Relaxed structures from a DFT study of the C vacancy at the Si core of the basal 90° Shockley partial in SiC (P63mc)

They can include metastable forms and reference structures, such as a clean host or a free molecule. Learned potentials proposed many of the starting structures, and made any amorphous part.

The defect in the dipole's cell (C447Si448, charge +1, net moment 1 μB), relaxed in r2SCAN:
895
Lattice="19.5527 -20.1928 -1.5565 17.7566 20.1928 1.5522 0 0 12.3107" pbc="T T T"
Si 8.972 -2.386 -0.185
C 8.887 -5.504 -0.063
C 17.58 -17.961 -0.015
Si 19.374 -17.339 -0.011
C 19.457 -15.447 -0.012
Si 15.95 -14.782 -0.012
Si 21.246 -14.824 -0.013
C 15.974 -12.896 -0.012
C 21.284 -12.922 -0.015
Si 14.21 -12.267 -0.011
Si 19.514 -12.287 -0.013
Si 24.853 -12.314 -0.023
C 14.205 -10.397 -0.012
C 19.52 -10.395 -0.013
C 24.863 -10.401 -0.018
Si 12.429 -9.786 -0.013
Si 17.742 -9.763 -0.011
Si 23.079 -9.763 -0.015
Si 28.432 -9.764 -0.021
C 12.41 -7.914 -0.018
C 17.718 -7.871 -0.01
C 23.067 -7.855 -0.013
C 28.437 -7.831 -0.017
Si 8.881 -7.353 -0.034
Si 14.169 -7.28 -0.012
Si 19.486 -7.242 -0.01
Si 24.845 -7.218 -0.015
Si 30.226 -7.198 -0.02
C 14.127 -5.404 -0.008
C 19.432 -5.352 -0.008
C 24.808 -5.311 -0.013
C 30.243 -5.265 -0.022
Si 10.642 -4.886 -0.019
Si 5.406 -4.813 -0.021
Si 15.871 -4.747 -0.006
Si 21.194 -4.711 -0.011
Si 26.591 -4.676 -0.01
Si 32.069 -4.676 -0.017
C 10.651 -3.055 -0.009
C 5.487 -2.927 -0.019
C 15.773 -2.856 0.002
C 21.083 -2.816 -0.011
C 26.504 -2.769 0.001
C 32.136 -2.766 -0.02
Si 13.987 -2.253 0.004
Si 3.787 -2.239 0.009
Si 19.263 -2.2 -0.004
Si 24.627 -2.145 -0.004
Si 30.348 -2.079 -0.043
C 13.787 -0.365 0.028
C 19.064 -0.315 0.002
C 24.319 -0.267 -0.008
C 36.006 -0.301 -0.007
C 4.052 -0.347 0.069
Si 5.932 0.242 0.121
Si 11.992 0.229 0.071
Si 27.395 0.328 0.471
Si 9.406 0.204 1.201
C 8.069 -3.028 1.362
C 8.969 2.096 1.412
C 20.232 -17.979 1.531
C 22.121 -15.466 1.527
C 16.81 -15.427 1.527
Si 23.922 -14.853 1.52
Si 18.589 -14.805 1.526
C 13.33 -12.872 1.53
C 18.625 -12.91 1.526
C 23.954 -12.94 1.519
Si 16.86 -12.275 1.527
Si 22.179 -12.298 1.524
C 11.549 -10.407 1.528
C 16.86 -10.394 1.527
C 22.189 -10.397 1.525
C 27.538 -10.408 1.518
Si 9.771 -9.806 1.526
Si 15.084 -9.771 1.528
Si 20.406 -9.763 1.527
Si 25.758 -9.76 1.521
C 9.763 -7.943 1.512
C 15.061 -7.89 1.526
C 20.387 -7.864 1.529
C 25.756 -7.836 1.524
Si 11.527 -7.323 1.527
Si 16.822 -7.255 1.529
Si 22.161 -7.232 1.527
Si 27.541 -7.196 1.525
C 6.254 -5.458 1.515
C 11.506 -5.463 1.53
C 16.77 -5.37 1.532
C 22.112 -5.336 1.529
C 27.537 -5.268 1.527
Si 8.027 -4.877 1.457
Si 13.239 -4.785 1.53
Si 18.523 -4.727 1.532
Si 23.881 -4.687 1.527
Si 29.349 -4.632 1.521
C 2.884 -2.872 1.54
C 13.166 -2.895 1.542
C 18.411 -2.833 1.536
C 23.769 -2.791 1.53
C 29.375 -2.671 1.515
Si 6.37 -2.359 1.525
Si 11.394 -2.31 1.526
Si 16.608 -2.216 1.543
Si 21.932 -2.182 1.533
Si 27.516 -2.176 1.464
Si 33.103 -2.164 1.52
C 1.341 -0.316 1.549
C 21.708 -0.299 1.535
C 33.351 -0.272 1.496
Si 19.902 0.326 1.542
Si 35.161 0.342 1.521
Si 25.158 0.489 1.481
Si 29.889 0.51 1.514
C 3.354 2.194 1.549
C 19.735 2.218 1.546
Si 5.184 2.796 1.543
Si 10.755 2.757 1.515
Si 16.158 2.822 1.547
Si 21.478 2.862 1.547
Si 31.884 2.925 1.544
C 5.25 4.697 1.533
C 10.69 4.661 1.529
C 16.071 4.713 1.544
C 31.931 4.8 1.544
Si 7.058 5.306 1.506
Si 12.471 5.317 1.539
Si 17.841 5.355 1.545
C 7.078 7.229 1.524
C 12.445 7.229 1.539
C 17.8 7.25 1.545
C 28.428 7.325 1.545
Si 10.655 7.854 1.535
Si 16.014 7.871 1.543
Si 21.344 7.884 1.547
C 10.657 9.775 1.538
C 16.006 9.767 1.542
C 21.329 9.762 1.544
C 26.644 9.775 1.54
Si 14.228 10.405 1.541
Si 19.558 10.395 1.543
Si 24.867 10.382 1.542
C 24.864 12.248 1.536
C 14.247 12.314 1.543
C 19.57 12.286 1.543
Si 16.037 12.932 1.544
Si 21.346 12.897 1.542
C 16.089 14.828 1.546
C 21.386 14.779 1.542
Si 17.887 15.45 1.547
Si 16.25 17.997 1.549
C 11.156 -0.42 1.592
C 16.396 -0.33 1.56
Si 3.151 0.302 1.566
Si 14.572 0.286 1.584
C 14.386 2.179 1.551
C 24.958 2.339 1.564
C 30.106 2.355 1.563
Si 26.693 2.97 1.607
C 21.403 4.745 1.55
C 26.68 4.827 1.576
Si 23.153 5.396 1.556
Si 28.432 5.465 1.55
C 23.123 7.275 1.551
Si 26.653 7.916 1.551
C 17.997 17.348 1.553
C 6.744 -0.524 1.757
C 8.276 -0.527 2.47
Si 8.806 -2.358 2.905
Si 8.88 -7.34 3.046
C 8.876 -5.48 3.02
Si 10.615 -4.83 3.05
C 26.551 -2.655 3.041
Si 24.654 -2.126 3.046
C 24.401 -0.248 3.031
C 30.771 -0.221 2.988
Si 32.55 0.377 3.034
Si 7.943 2.718 2.97
C 7.956 4.642 3.024
C 17.575 -17.961 3.064
Si 19.37 -17.339 3.068
C 19.454 -15.447 3.066
Si 15.956 -14.775 3.068
Si 21.244 -14.823 3.065
C 15.979 -12.892 3.067
C 21.282 -12.921 3.063
Si 14.212 -12.269 3.07
Si 19.512 -12.287 3.065
Si 24.855 -12.314 3.055
C 14.207 -10.399 3.068
C 19.519 -10.395 3.066
C 24.865 -10.401 3.06
Si 12.432 -9.79 3.066
Si 17.741 -9.764 3.067
Si 23.083 -9.76 3.063
Si 28.431 -9.761 3.059
C 12.416 -7.924 3.06
C 17.717 -7.873 3.068
C 23.073 -7.846 3.065
C 28.437 -7.827 3.065
Si 14.171 -7.28 3.064
Si 19.485 -7.242 3.068
Si 24.854 -7.205 3.063
Si 30.226 -7.197 3.064
C 14.131 -5.404 3.065
C 19.431 -5.353 3.071
C 24.825 -5.287 3.063
C 30.243 -5.263 3.066
Si 5.407 -4.819 3.065
Si 15.871 -4.745 3.071
Si 21.193 -4.712 3.069
Si 32.074 -4.683 3.064
Si 26.609 -4.628 3.057
C 5.493 -2.941 3.072
C 10.573 -2.936 3.057
C 15.77 -2.852 3.079
C 21.078 -2.818 3.072
C 32.148 -2.782 3.064
Si 3.782 -2.249 3.079
Si 13.978 -2.246 3.086
Si 19.26 -2.2 3.076
Si 30.373 -2.085 3.057
C 3.97 -0.351 3.108
C 13.702 -0.364 3.141
C 19.053 -0.316 3.075
C 35.995 -0.299 3.071
Si 5.765 0.239 3.145
Si 0.503 0.323 3.091
Si 17.25 0.312 3.087
Si 22.551 0.357 3.059
C 6.069 2.13 3.066
C 11.665 2.121 3.086
C 17.076 2.205 3.084
C 22.368 2.242 3.086
C 32.713 2.266 3.075
Si 2.489 2.83 3.091
Si 13.456 2.783 3.09
Si 18.831 2.843 3.082
Si 24.088 2.914 3.106
Si 34.493 2.878 3.076
Si 29.299 3.037 3.103
C 13.38 4.683 3.08
C 18.746 4.729 3.084
C 24.042 4.786 3.102
C 29.307 4.873 3.091
Si 9.76 5.279 3.063
Si 15.159 5.336 3.083
Si 20.505 5.371 3.087
Si 25.79 5.438 3.109
Si 31.08 5.453 3.085
C 9.759 7.209 3.072
C 15.123 7.24 3.082
C 20.466 7.259 3.085
C 25.774 7.304 3.092
Si 7.978 7.861 3.066
Si 13.334 7.862 3.08
Si 18.685 7.877 3.083
Si 23.997 7.9 3.088
Si 29.312 7.925 3.085
C 13.33 9.772 3.08
C 18.672 9.764 3.082
C 23.984 9.765 3.082
Si 11.551 10.422 3.077
Si 16.898 10.4 3.081
Si 22.211 10.388 3.082
C 16.916 12.299 3.081
C 22.215 12.268 3.08
C 11.563 12.352 3.079
Si 18.698 12.918 3.082
Si 23.988 12.867 3.074
Si 13.362 12.958 3.079
C 18.749 14.808 3.084
C 13.4 14.863 3.079
Si 20.536 15.427 3.083
Si 15.215 15.472 3.083
C 15.313 17.372 3.084
Si 18.907 17.98 3.092
Si 11.822 0.221 3.188
C 27.548 2.408 3.175
Si 27.911 0.65 3.561
Si 8.339 0.213 4.292
C 8.055 -3.007 4.496
Si 30.009 0.55 4.499
C 8.797 2.081 4.502
C 20.23 -17.978 4.605
Si 22.039 -17.36 4.609
C 22.12 -15.465 4.602
C 16.807 -15.431 4.606
Si 23.921 -14.851 4.595
Si 18.588 -14.807 4.606
C 13.325 -12.884 4.608
C 18.624 -12.911 4.605
C 23.953 -12.939 4.594
Si 16.859 -12.277 4.607
Si 22.179 -12.296 4.6
C 11.55 -10.407 4.606
C 16.859 -10.395 4.607
C 22.19 -10.395 4.602
C 27.537 -10.409 4.594
Si 9.772 -9.808 4.601
Si 15.084 -9.77 4.606
Si 20.408 -9.761 4.604
Si 25.759 -9.757 4.599
C 9.764 -7.946 4.585
C 15.06 -7.888 4.605
C 20.39 -7.86 4.606
C 25.757 -7.829 4.602
Si 11.526 -7.321 4.59
Si 16.821 -7.254 4.607
Si 22.165 -7.226 4.605
Si 27.538 -7.179 4.603
C 6.254 -5.464 4.597
C 11.505 -5.457 4.583
C 16.769 -5.369 4.609
C 22.12 -5.328 4.607
C 27.526 -5.233 4.608
Si 8.018 -4.868 4.556
Si 13.245 -4.796 4.604
Si 18.522 -4.726 4.61
Si 23.894 -4.674 4.605
Si 29.33 -4.597 4.6
C 2.886 -2.866 4.619
C 13.181 -2.916 4.614
C 18.411 -2.833 4.615
C 23.802 -2.773 4.601
C 29.324 -2.614 4.595
Si 11.413 -2.363 4.627
Si 6.374 -2.3 4.608
Si 16.61 -2.216 4.618
Si 21.942 -2.176 4.606
Si 33.112 -2.168 4.599
Si 27.385 -2.054 4.647
C 1.356 -0.317 4.638
C 16.41 -0.33 4.626
C 21.696 -0.296 4.589
C 33.34 -0.274 4.593
Si 14.598 0.288 4.642
Si 19.893 0.327 4.608
Si 35.153 0.342 4.61
Si 25.109 0.388 4.622
C 3.368 2.188 4.633
C 14.402 2.181 4.624
C 19.728 2.219 4.62
C 24.966 2.282 4.645
C 30.15 2.4 4.627
Si 10.685 2.685 4.598
Si 5.204 2.781 4.626
Si 16.166 2.825 4.623
Si 21.469 2.863 4.623
Si 31.905 2.948 4.62
C 10.657 4.621 4.609
C 5.257 4.686 4.613
C 16.076 4.715 4.621
C 21.4 4.747 4.626
C 31.945 4.816 4.621
Si 7.065 5.293 4.586
Si 12.454 5.297 4.616
Si 17.844 5.356 4.623
Si 23.147 5.409 4.631
Si 28.43 5.461 4.64
C 7.08 7.222 4.601
C 12.436 7.218 4.616
C 17.801 7.251 4.622
C 23.12 7.283 4.627
C 28.428 7.323 4.628
Si 10.653 7.855 4.612
Si 16.015 7.871 4.62
Si 21.342 7.887 4.624
Si 26.652 7.915 4.63
C 10.656 9.777 4.614
C 16.006 9.768 4.619
C 21.328 9.764 4.621
C 26.642 9.773 4.618
Si 14.229 10.408 4.617
Si 19.557 10.395 4.621
Si 24.867 10.384 4.619
C 14.247 12.317 4.617
C 19.569 12.285 4.621
C 24.865 12.253 4.613
Si 16.038 12.933 4.619
Si 21.344 12.896 4.62
C 16.088 14.829 4.62
C 21.385 14.778 4.621
Si 17.887 15.452 4.623
C 17.995 17.351 4.629
Si 16.246 17.998 4.625
C 6.592 -0.404 4.687
Si 3.179 0.297 4.665
Si 26.665 2.99 4.7
C 26.667 4.841 4.659
C 11.026 -0.533 4.837
C 26.885 -0.223 4.799
C 9.482 -0.554 5.513
Si 8.972 -2.386 5.97
C 17.581 -17.962 6.14
Si 19.374 -17.34 6.145
C 19.457 -15.448 6.144
Si 15.944 -14.789 6.144
Si 21.246 -14.824 6.142
C 15.972 -12.901 6.144
C 21.284 -12.921 6.14
Si 14.208 -12.269 6.145
Si 19.514 -12.287 6.142
Si 24.853 -12.312 6.132
C 14.205 -10.398 6.144
C 19.52 -10.395 6.143
C 24.864 -10.399 6.137
Si 12.429 -9.786 6.144
Si 17.742 -9.763 6.144
Si 23.082 -9.758 6.141
Si 28.431 -9.762 6.133
C 12.41 -7.914 6.138
C 17.718 -7.871 6.145
C 23.073 -7.846 6.143
C 28.438 -7.828 6.136
Si 8.881 -7.353 6.122
Si 14.169 -7.279 6.144
Si 19.487 -7.241 6.145
Si 24.854 -7.202 6.143
Si 30.23 -7.204 6.13
C 8.887 -5.505 6.093
C 14.128 -5.403 6.147
C 19.433 -5.351 6.147
C 24.825 -5.287 6.146
C 30.253 -5.283 6.123
Si 10.642 -4.886 6.137
Si 5.406 -4.814 6.134
Si 15.871 -4.746 6.149
Si 21.196 -4.709 6.146
Si 32.076 -4.686 6.136
C 10.651 -3.055 6.147
C 5.487 -2.927 6.136
C 21.084 -2.812 6.147
C 32.155 -2.779 6.131
Si 30.373 -2.107 6.122
C 24.237 -0.267 6.121
C 36.002 -0.301 6.143
C 30.651 -0.215 6.086
Si 22.49 0.348 6.14
Si 32.506 0.378 6.127
C 11.692 2.122 6.142
Si 7.955 2.722 6.089
C 7.959 4.645 6.124
Si 9.761 5.283 6.143
C 9.759 7.212 6.149
Si 7.978 7.862 6.143
Si 26.611 -4.619 6.172
C 15.773 -2.855 6.157
C 26.561 -2.681 6.217
Si 13.987 -2.253 6.159
Si 3.786 -2.239 6.165
Si 19.263 -2.198 6.153
Si 24.637 -2.123 6.166
C 13.788 -0.365 6.184
C 4.052 -0.347 6.225
C 19.061 -0.313 6.159
Si 11.992 0.23 6.227
Si 0.496 0.324 6.163
Si 17.245 0.312 6.17
C 6.1 2.139 6.182
C 17.074 2.204 6.165
C 22.353 2.242 6.16
C 32.703 2.262 6.156
C 27.522 2.36 6.239
Si 13.469 2.795 6.154
Si 18.831 2.84 6.163
Si 24.069 2.932 6.166
Si 34.488 2.873 6.158
Si 29.275 2.959 6.185
C 13.385 4.689 6.156
C 18.747 4.727 6.163
C 24.034 4.798 6.167
C 29.298 4.826 6.173
Si 15.163 5.339 6.158
Si 20.506 5.37 6.166
Si 25.784 5.446 6.192
Si 31.069 5.434 6.163
C 15.125 7.242 6.158
C 20.467 7.259 6.164
C 25.772 7.309 6.174
Si 13.335 7.862 6.154
Si 18.685 7.877 6.162
Si 23.995 7.901 6.167
Si 29.313 7.927 6.163
C 13.332 9.77 6.154
C 18.672 9.764 6.16
C 23.983 9.766 6.16
Si 11.553 10.418 6.152
Si 16.898 10.4 6.159
Si 22.21 10.388 6.16
C 11.568 12.342 6.152
C 16.915 12.3 6.159
C 22.215 12.267 6.158
Si 18.697 12.918 6.16
Si 23.989 12.864 6.154
Si 13.364 12.954 6.156
C 18.748 14.809 6.161
C 13.406 14.857 6.156
Si 20.536 15.429 6.162
Si 15.217 15.47 6.159
C 15.319 17.37 6.161
Si 18.909 17.98 6.172
Si 5.931 0.242 6.277
Si 27.178 0.549 6.537
Si 9.406 0.204 7.356
C 8.069 -3.029 7.517
Si 8.027 -4.877 7.613
Si 25.078 0.528 7.576
C 8.97 2.096 7.567
C 20.232 -17.979 7.687
C 22.121 -15.466 7.683
C 16.809 -15.429 7.682
Si 23.922 -14.853 7.675
Si 18.588 -14.805 7.681
C 13.328 -12.878 7.684
C 18.624 -12.911 7.681
C 23.954 -12.94 7.673
Si 16.859 -12.277 7.681
Si 22.179 -12.297 7.678
C 11.549 -10.409 7.684
C 16.86 -10.395 7.681
C 22.19 -10.396 7.679
C 27.539 -10.409 7.672
Si 9.772 -9.807 7.682
Si 15.084 -9.772 7.683
Si 20.407 -9.762 7.682
Si 25.759 -9.758 7.676
C 9.763 -7.943 7.668
C 15.061 -7.89 7.681
C 20.388 -7.862 7.683
C 25.759 -7.834 7.679
Si 11.527 -7.323 7.682
Si 16.822 -7.254 7.684
Si 22.163 -7.229 7.682
Si 27.545 -7.193 7.679
C 6.254 -5.458 7.671
C 11.506 -5.463 7.685
C 16.77 -5.369 7.687
C 22.114 -5.333 7.684
C 27.552 -5.27 7.685
Si 13.239 -4.785 7.685
Si 18.523 -4.726 7.687
Si 23.886 -4.681 7.684
Si 29.379 -4.657 7.677
C 2.883 -2.871 7.695
C 13.166 -2.895 7.697
C 18.411 -2.832 7.692
C 23.773 -2.785 7.688
C 29.449 -2.758 7.677
Si 6.37 -2.359 7.681
Si 11.394 -2.31 7.682
Si 16.609 -2.216 7.699
Si 21.936 -2.178 7.691
Si 33.114 -2.171 7.677
Si 27.656 -2.099 7.739
C 11.156 -0.42 7.748
C 1.339 -0.317 7.703
C 16.398 -0.33 7.718
C 21.702 -0.295 7.699
C 33.361 -0.278 7.655
Si 3.15 0.302 7.721
Si 14.573 0.286 7.74
Si 19.9 0.327 7.704
Si 35.163 0.34 7.678
Si 29.931 0.402 7.682
C 3.353 2.193 7.704
C 14.387 2.179 7.707
C 19.733 2.219 7.703
C 30.089 2.292 7.716
C 24.921 2.378 7.716
Si 5.183 2.795 7.698
Si 10.755 2.758 7.67
Si 16.159 2.822 7.704
Si 21.476 2.862 7.704
Si 31.865 2.902 7.7
C 5.25 4.697 7.689
C 10.69 4.661 7.685
C 16.072 4.713 7.7
C 21.403 4.745 7.708
C 26.671 4.844 7.738
C 31.925 4.784 7.699
Si 7.058 5.307 7.661
Si 12.472 5.317 7.694
Si 17.842 5.355 7.701
Si 23.152 5.4 7.716
Si 28.43 5.463 7.709
C 7.078 7.229 7.678
C 12.445 7.229 7.694
C 17.8 7.25 7.7
C 23.123 7.277 7.708
C 28.428 7.324 7.701
Si 10.655 7.855 7.69
Si 16.014 7.871 7.698
Si 21.344 7.885 7.704
Si 26.653 7.915 7.71
C 10.657 9.776 7.691
C 16.006 9.767 7.697
C 21.329 9.762 7.7
C 26.643 9.774 7.698
Si 14.228 10.405 7.695
Si 19.557 10.395 7.699
Si 24.866 10.381 7.698
C 24.864 12.248 7.691
C 14.246 12.314 7.695
C 19.569 12.286 7.699
Si 16.037 12.932 7.697
Si 21.345 12.897 7.697
C 16.088 14.827 7.699
C 21.386 14.779 7.697
Si 17.887 15.45 7.701
C 17.996 17.348 7.707
Si 16.248 17.997 7.702
Si 26.668 2.993 7.773
C 6.743 -0.524 7.912
C 28.16 -0.242 7.888
C 8.276 -0.527 8.625
Si 8.806 -2.358 9.06
Si 7.943 2.718 9.125
C 17.576 -17.961 9.22
Si 19.37 -17.339 9.223
C 19.454 -15.447 9.221
Si 15.956 -14.774 9.221
Si 21.244 -14.823 9.219
C 15.979 -12.892 9.222
C 21.283 -12.921 9.217
Si 14.211 -12.271 9.223
Si 19.513 -12.287 9.22
Si 24.855 -12.315 9.21
C 14.207 -10.4 9.222
C 19.519 -10.395 9.22
C 24.865 -10.402 9.214
Si 12.432 -9.791 9.221
Si 17.741 -9.764 9.221
Si 23.082 -9.761 9.218
Si 28.432 -9.765 9.212
C 12.416 -7.924 9.216
C 17.717 -7.873 9.222
C 23.072 -7.849 9.22
C 28.44 -7.836 9.217
Si 8.88 -7.34 9.202
Si 14.171 -7.281 9.219
Si 19.485 -7.243 9.222
Si 24.853 -7.208 9.218
Si 30.23 -7.207 9.223
C 8.876 -5.48 9.176
C 14.131 -5.404 9.22
C 19.43 -5.353 9.225
C 24.825 -5.296 9.217
C 30.256 -5.287 9.23
Si 5.406 -4.819 9.22
Si 10.615 -4.83 9.205
Si 15.871 -4.745 9.226
Si 21.193 -4.711 9.223
Si 32.082 -4.695 9.223
Si 26.614 -4.634 9.21
C 5.492 -2.941 9.227
C 10.573 -2.936 9.212
C 15.769 -2.852 9.234
C 21.077 -2.818 9.227
C 32.174 -2.798 9.228
C 26.566 -2.702 9.2
Si 3.781 -2.249 9.234
Si 13.978 -2.246 9.242
Si 19.261 -2.201 9.232
Si 24.68 -2.129 9.195
Si 30.407 -2.111 9.215
C 19.06 -0.316 9.238
C 35.995 -0.3 9.23
C 24.435 -0.244 9.178
C 30.821 -0.246 9.17
Si 0.503 0.322 9.247
Si 17.254 0.312 9.247
Si 22.57 0.357 9.218
Si 32.566 0.367 9.205
C 6.069 2.13 9.221
C 11.665 2.121 9.241
C 17.078 2.204 9.241
C 22.368 2.241 9.246
C 32.714 2.26 9.231
Si 2.49 2.83 9.246
Si 13.456 2.783 9.245
Si 18.833 2.842 9.241
Si 34.491 2.876 9.23
C 7.956 4.642 9.179
C 13.38 4.683 9.236
C 18.747 4.728 9.241
C 29.304 4.853 9.241
Si 9.761 5.279 9.218
Si 15.16 5.336 9.239
Si 20.506 5.371 9.245
Si 31.075 5.443 9.238
C 9.759 7.21 9.227
C 15.123 7.24 9.237
C 20.466 7.259 9.242
Si 7.978 7.861 9.221
Si 13.334 7.862 9.235
Si 18.685 7.877 9.239
Si 23.997 7.897 9.248
Si 29.312 7.923 9.24
C 13.331 9.771 9.235
C 18.672 9.764 9.238
C 23.984 9.764 9.238
Si 11.552 10.42 9.232
Si 16.898 10.4 9.237
Si 22.211 10.387 9.238
C 11.564 12.347 9.232
C 16.915 12.299 9.237
C 22.215 12.267 9.236
Si 18.697 12.918 9.238
Si 23.988 12.867 9.23
Si 13.363 12.953 9.234
C 18.748 14.808 9.24
C 13.405 14.856 9.234
Si 20.535 15.427 9.239
Si 15.217 15.469 9.238
C 15.321 17.368 9.24
Si 18.906 17.979 9.247
C 3.97 -0.351 9.263
C 13.702 -0.364 9.296
Si 5.765 0.239 9.3
Si 11.822 0.221 9.343
C 27.537 2.366 9.315
Si 24.083 2.922 9.27
Si 29.283 3.005 9.251
C 24.04 4.791 9.267
Si 25.792 5.432 9.278
C 25.775 7.3 9.255
Si 27.886 0.555 9.602
Si 8.339 0.213 10.447
Si 29.978 0.557 10.621
Si 23.921 -14.851 10.75
C 23.954 -12.94 10.749
C 27.538 -10.411 10.75
C 9.764 -7.945 10.74
Si 11.526 -7.32 10.745
C 11.505 -5.457 10.738
Si 8.018 -4.868 10.711
C 8.055 -3.007 10.651
C 23.797 -2.775 10.746
C 29.323 -2.631 10.746
C 8.797 2.081 10.657
Si 7.065 5.293 10.741
C 20.231 -17.977 10.761
Si 22.039 -17.359 10.764
C 22.12 -15.464 10.757
C 16.808 -15.429 10.761
Si 18.589 -14.806 10.761
C 13.325 -12.883 10.763
C 18.625 -12.911 10.76
Si 16.86 -12.275 10.761
Si 22.179 -12.298 10.755
C 11.55 -10.408 10.76
C 16.86 -10.394 10.761
C 22.189 -10.398 10.756
Si 9.773 -9.807 10.756
Si 15.084 -9.77 10.76
Si 20.407 -9.763 10.759
Si 25.758 -9.761 10.753
C 15.06 -7.888 10.76
C 20.388 -7.862 10.761
C 25.756 -7.838 10.757
Si 16.821 -7.254 10.761
Si 22.163 -7.23 10.759
Si 27.541 -7.194 10.754
C 6.254 -5.464 10.752
C 16.769 -5.37 10.764
C 22.117 -5.331 10.76
C 27.53 -5.263 10.757
Si 13.245 -4.796 10.759
Si 18.522 -4.727 10.765
Si 23.891 -4.682 10.753
Si 29.331 -4.608 10.751
C 2.886 -2.866 10.775
C 13.18 -2.916 10.769
C 18.41 -2.834 10.77
Si 11.413 -2.363 10.782
Si 6.374 -2.3 10.763
Si 16.61 -2.217 10.774
Si 21.946 -2.18 10.758
Si 33.117 -2.168 10.761
Si 27.376 -2.095 10.785
C 6.592 -0.404 10.842
C 1.356 -0.317 10.795
C 16.41 -0.331 10.782
C 21.729 -0.297 10.757
C 33.35 -0.275 10.764
Si 3.179 0.297 10.821
Si 14.598 0.288 10.797
Si 19.909 0.327 10.769
Si 35.157 0.342 10.772
Si 25.166 0.378 10.78
C 3.368 2.188 10.788
C 14.402 2.181 10.779
C 19.734 2.217 10.78
C 24.977 2.268 10.8
C 30.151 2.402 10.777
Si 10.685 2.685 10.753
Si 5.204 2.781 10.781
Si 16.166 2.825 10.779
Si 21.476 2.86 10.783
Si 31.901 2.948 10.77
C 10.657 4.621 10.764
C 5.257 4.686 10.769
C 16.076 4.715 10.777
C 21.402 4.744 10.785
C 26.679 4.803 10.824
C 31.946 4.816 10.774
Si 12.454 5.296 10.771
Si 17.844 5.356 10.779
Si 23.149 5.406 10.794
Si 28.431 5.45 10.789
C 7.081 7.221 10.756
C 12.437 7.218 10.772
C 17.801 7.251 10.778
C 23.119 7.281 10.787
C 28.428 7.315 10.781
Si 10.654 7.855 10.767
Si 16.015 7.871 10.775
Si 21.342 7.886 10.781
Si 26.654 7.913 10.787
C 10.658 9.775 10.77
C 16.006 9.767 10.775
C 21.328 9.763 10.777
C 26.643 9.772 10.774
Si 14.228 10.407 10.773
Si 19.557 10.395 10.777
Si 24.868 10.383 10.775
C 14.246 12.316 10.775
C 19.569 12.285 10.776
C 24.865 12.252 10.768
Si 16.037 12.932 10.776
Si 21.344 12.896 10.775
C 16.088 14.828 10.778
C 21.385 14.777 10.776
Si 17.887 15.452 10.78
C 17.996 17.35 10.786
Si 16.247 17.997 10.783
Si 26.691 2.93 10.858
C 11.025 -0.533 10.992
C 26.929 -0.267 10.96
C 9.482 -0.554 11.668
C 30.612 -0.188 12.243
Si 7.954 2.722 12.244
Si 0.498 0.324 12.321
Si 17.246 0.311 12.324
Si 22.534 0.348 12.308
Si 32.495 0.388 12.283
C 6.1 2.139 12.337
C 11.692 2.122 12.297
C 17.075 2.204 12.32
C 22.369 2.238 12.321
C 32.702 2.269 12.31
Si 13.468 2.795 12.309
Si 18.832 2.84 12.319
Si 24.091 2.912 12.324
Si 34.489 2.876 12.311
Si 29.284 2.964 12.329
C 7.959 4.645 12.279
C 13.385 4.689 12.311
C 18.746 4.727 12.318
C 24.042 4.783 12.327
C 29.298 4.828 12.325
Si 9.761 5.282 12.298
Si 15.162 5.339 12.313
Si 20.505 5.37 12.321
Si 25.792 5.432 12.345
Si 31.071 5.435 12.315
C 9.76 7.212 12.305
C 15.125 7.242 12.313
C 20.466 7.258 12.32
C 25.774 7.299 12.327
Si 7.979 7.86 12.298
Si 13.335 7.861 12.31
Si 18.684 7.877 12.317
Si 23.997 7.898 12.323
Si 29.312 7.924 12.316
C 13.332 9.769 12.311
C 18.672 9.764 12.316
C 23.985 9.764 12.315
Si 11.553 10.417 12.311
Si 16.898 10.4 12.314
Si 22.211 10.387 12.315
C 11.568 12.341 12.315
C 16.915 12.3 12.315
C 22.215 12.267 12.313
Si 18.697 12.918 12.315
Si 23.989 12.864 12.309
Si 13.364 12.953 12.316
C 18.748 14.809 12.317
C 13.407 14.856 12.32
Si 20.536 15.429 12.317
Si 15.218 15.47 12.318
C 15.323 17.369 12.323
Si 18.909 17.98 12.328
C 27.557 2.268 12.428
